Relaxed point defects in LaAlO3 (I4/mcm)

Each is one defect in a periodic cell, named by the atoms that it adds and removes. Nearby atoms may have rearranged, and its site needn't be the most stable one. Unless it was free, the lattice is the bulk crystal's, which may come from another functional.

One O vacancy (Al16La16O47, charge +2), loosely relaxed in r2SCAN:
79
Lattice="-10.7068 0 0 0 -10.7068 0 -5.3534 -5.3534 7.6076" pbc="T T T"
O -6.589 -9.264 0.005
Al -8.034 -8.031 0.02
Al -2.678 -8.033 0.02
Al -5.354 -5.354 0.015
O -9.263 -4.121 0.011
O -3.901 -4.131 0.004
Al -8.031 -2.675 0.017
Al -2.675 -2.678 0.018
O -9.303 -9.522 0.13
O -1.188 -9.306 0.134
O -9.521 -1.407 0.124
O -1.403 -1.19 0.125
La -7.933 -10.708 1.905
O -5.361 -10.714 1.904
La -2.781 -10.706 1.902
O -8.006 -8.006 1.904
La -5.354 -7.999 1.906
O -2.69 -7.998 1.904
La -10.706 -7.933 1.902
O -10.713 -5.363 1.903
La -8.001 -5.357 1.902
O -5.354 -5.356 1.903
La -2.704 -5.356 1.905
La -10.706 -2.782 1.906
O -7.999 -2.689 1.903
La -5.357 -2.706 1.902
O -2.697 -2.694 1.903
O -11.894 -12.109 3.678
O -9.303 -11.892 3.677
O -12.112 -9.519 3.682
O -9.522 -9.3 3.681
O -6.589 -12.149 3.812
O -3.906 -11.938 3.829
Al -5.353 -10.707 3.816
O -6.803 -9.479 3.825
O -4.121 -9.263 3.796
Al -8.031 -8.033 3.787
Al -2.675 -8.031 3.79
O -11.935 -6.803 3.838
O -6.576 -6.807 3.815
O -9.264 -6.588 3.806
O -3.899 -6.575 3.812
Al -10.707 -5.354 3.815
Al -5.353 -5.354 3.793
O -12.15 -4.117 3.806
O -6.808 -4.131 3.805
O -9.476 -3.907 3.819
O -4.131 -3.899 3.803
Al -8.032 -2.677 3.787
Al -2.677 -2.674 3.789
Al -10.706 -10.705 3.985
O -13.376 -13.4 5.708
La -10.709 -13.412 5.743
O -8.028 -13.383 5.707
La -5.355 -13.353 5.673
La -13.416 -10.704 5.746
O -10.701 -10.707 5.748
La -7.998 -10.708 5.74
O -5.348 -10.7 5.708
O -13.404 -8.051 5.708
La -5.352 -8.06 5.67
La -10.71 -8 5.744
O -8.044 -8.023 5.707
La -13.353 -5.357 5.668
La -8.059 -5.355 5.672
O -10.697 -5.342 5.707
O -5.355 -5.345 5.667
Al -5.352 -5.353 7.43
O -9.261 -14.829 7.596
O -14.834 -12.158 7.587
O -9.484 -12.161 7.607
O -12.161 -11.93 7.601
O -6.796 -11.945 7.602
Al -5.354 -10.707 7.6
O -11.929 -9.253 7.605
O -6.585 -9.26 7.587
O -9.471 -6.797 7.607
O -12.158 -6.581 7.577
Al -10.708 -5.354 7.599

One O vacancy (Al16La16O47), relaxed in r2SCAN:
79
Lattice="-10.7068 0 0 0 -10.7068 0 -5.3534 -5.3534 7.6076" pbc="T T T"
Al -0.006 -10.707 0.002
O -9.259 -9.463 0.008
O -3.888 -9.5 0.002
O -1.22 -9.253 0.001
O -6.561 -9.244 0.006
Al -8.005 -8.042 0.004
Al -5.346 -5.35 -0.001
O -9.241 -4.144 0
O -3.879 -4.149 0.001
O -6.556 -3.882 0
O -1.21 -3.888 0.002
Al -8.024 -2.672 0.001
Al -2.677 -2.679 0
Al -5.352 -0.005 0.001
O -10.705 -10.718 1.903
La -8.031 -10.714 1.907
O -5.353 -10.708 1.901
La -2.674 -10.706 1.902
La -10.697 -8.02 1.884
O -8.037 -8.015 1.897
La -5.348 -8.026 1.904
O -2.682 -8.027 1.899
O -10.695 -5.367 1.894
La -8.038 -5.365 1.89
O -5.35 -5.36 1.899
La -2.671 -5.362 1.902
La -10.704 -2.672 1.904
O -8.033 -2.67 1.901
La -5.357 -2.677 1.906
O -2.675 -2.675 1.901
O -11.908 -12.187 3.81
O -6.558 -12.178 3.808
O -9.235 -11.912 3.807
O -3.879 -11.91 3.797
Al -10.71 -10.706 3.805
Al -5.351 -10.709 3.799
O -12.183 -9.508 3.803
O -6.829 -9.507 3.799
O -9.499 -9.237 3.799
O -4.155 -9.229 3.802
Al -13.38 -8.032 3.805
Al -8.031 -8.029 3.809
O -11.911 -6.826 3.807
O -6.551 -6.832 3.806
O -9.231 -6.557 3.818
O -3.876 -6.555 3.806
Al -10.705 -5.358 3.809
Al -5.353 -5.351 3.802
O -12.181 -4.153 3.8
O -6.829 -4.154 3.802
O -9.509 -3.879 3.8
O -4.148 -3.881 3.801
Al -8.028 -2.681 3.802
Al -2.68 -2.676 3.799
O -13.392 -13.379 5.715
La -10.704 -13.384 5.704
O -8.035 -13.387 5.704
La -5.341 -13.375 5.722
La -13.397 -10.717 5.718
O -10.701 -10.708 5.707
La -8.034 -10.709 5.7
O -5.343 -10.713 5.711
O -13.384 -8.029 5.708
La -10.702 -8.034 5.698
O -8.026 -8.037 5.707
La -5.351 -8.027 5.704
La -8.03 -5.353 5.705
O -5.352 -5.356 5.708
La -13.39 -5.348 5.704
O -10.711 -5.35 5.707
Al -8.028 -13.393 7.605
O -9.486 -12.173 7.602
O -12.172 -11.921 7.605
O -6.783 -11.939 7.597
Al -5.362 -10.685 7.606
O -14.847 -6.811 7.606
O -9.503 -6.83 7.603
O -12.177 -6.557 7.605
O -6.822 -6.566 7.606

One O vacancy (Al16La16O47, charge +1, atomic moments summing to 0.4 μB), loosely relaxed in r2SCAN:
79
Lattice="-10.7068 0 0 0 -10.7068 0 -5.3534 -5.3534 7.6076" pbc="T T T"
Al -0.006 -10.7 0
O -3.882 -9.499 0.008
O -9.258 -9.437 0.019
O -6.534 -9.251 0.012
O -1.215 -9.243 0.007
Al -7.934 -8.106 0.002
Al -2.672 -8.033 -0.001
Al -5.36 -5.347 0
O -9.235 -4.196 0.01
O -3.884 -4.145 0.014
O -6.56 -3.88 0.007
O -1.224 -3.854 0.006
Al -2.686 -2.667 -0.001
O -10.7 -10.724 1.901
La -8.025 -10.729 1.914
O -5.352 -10.718 1.902
La -2.68 -10.711 1.893
La -10.733 -8.05 1.927
O -8.076 -7.978 1.869
La -5.327 -8.03 1.918
O -2.687 -8.01 1.901
O -10.677 -5.412 1.868
O -5.355 -5.369 1.9
La -2.692 -5.353 1.912
La -8.01 -5.337 1.93
O -8.037 -2.664 1.899
La -5.354 -2.671 1.895
O -2.676 -2.659 1.902
La -10.714 -2.647 1.916
Al -2.684 -13.377 3.804
O -11.918 -12.175 3.826
O -6.57 -12.166 3.812
O -9.244 -11.918 3.812
O -3.888 -11.915 3.8
Al -10.708 -10.705 3.805
Al -5.35 -10.712 3.804
O -12.169 -9.49 3.785
O -6.822 -9.496 3.794
O -9.492 -9.245 3.794
O -4.146 -9.24 3.807
Al -8.038 -8.024 3.803
Al -2.677 -8.028 3.805
O -11.923 -6.813 3.815
O -6.565 -6.821 3.801
O -9.242 -6.562 3.822
O -3.89 -6.564 3.812
Al -10.703 -5.358 3.802
Al -5.354 -5.351 3.801
O -12.174 -4.14 3.796
O -6.815 -4.136 3.809
O -9.501 -3.885 3.782
O -4.139 -3.89 3.791
Al -8.031 -2.676 3.802
O -13.433 -13.362 5.739
La -10.682 -13.389 5.691
O -8.04 -13.385 5.706
La -5.375 -13.404 5.682
La -13.369 -10.685 5.675
O -10.705 -10.699 5.708
La -8.051 -10.695 5.695
O -5.315 -10.736 5.738
O -13.391 -8.039 5.706
La -10.702 -8.026 5.71
O -8.032 -8.039 5.704
La -5.358 -8.004 5.691
La -13.383 -5.366 5.694
La -8.036 -5.357 5.712
O -5.345 -5.352 5.706
O -10.704 -5.336 5.704
O -9.496 -12.169 7.599
O -12.228 -11.91 7.595
O -6.762 -11.933 7.591
Al -5.432 -10.608 7.607
Al -13.38 -8.035 7.606
O -14.848 -6.817 7.598
O -9.502 -6.822 7.6
O -12.178 -6.558 7.595
O -6.825 -6.556 7.597
Al -10.7 -5.36 7.607
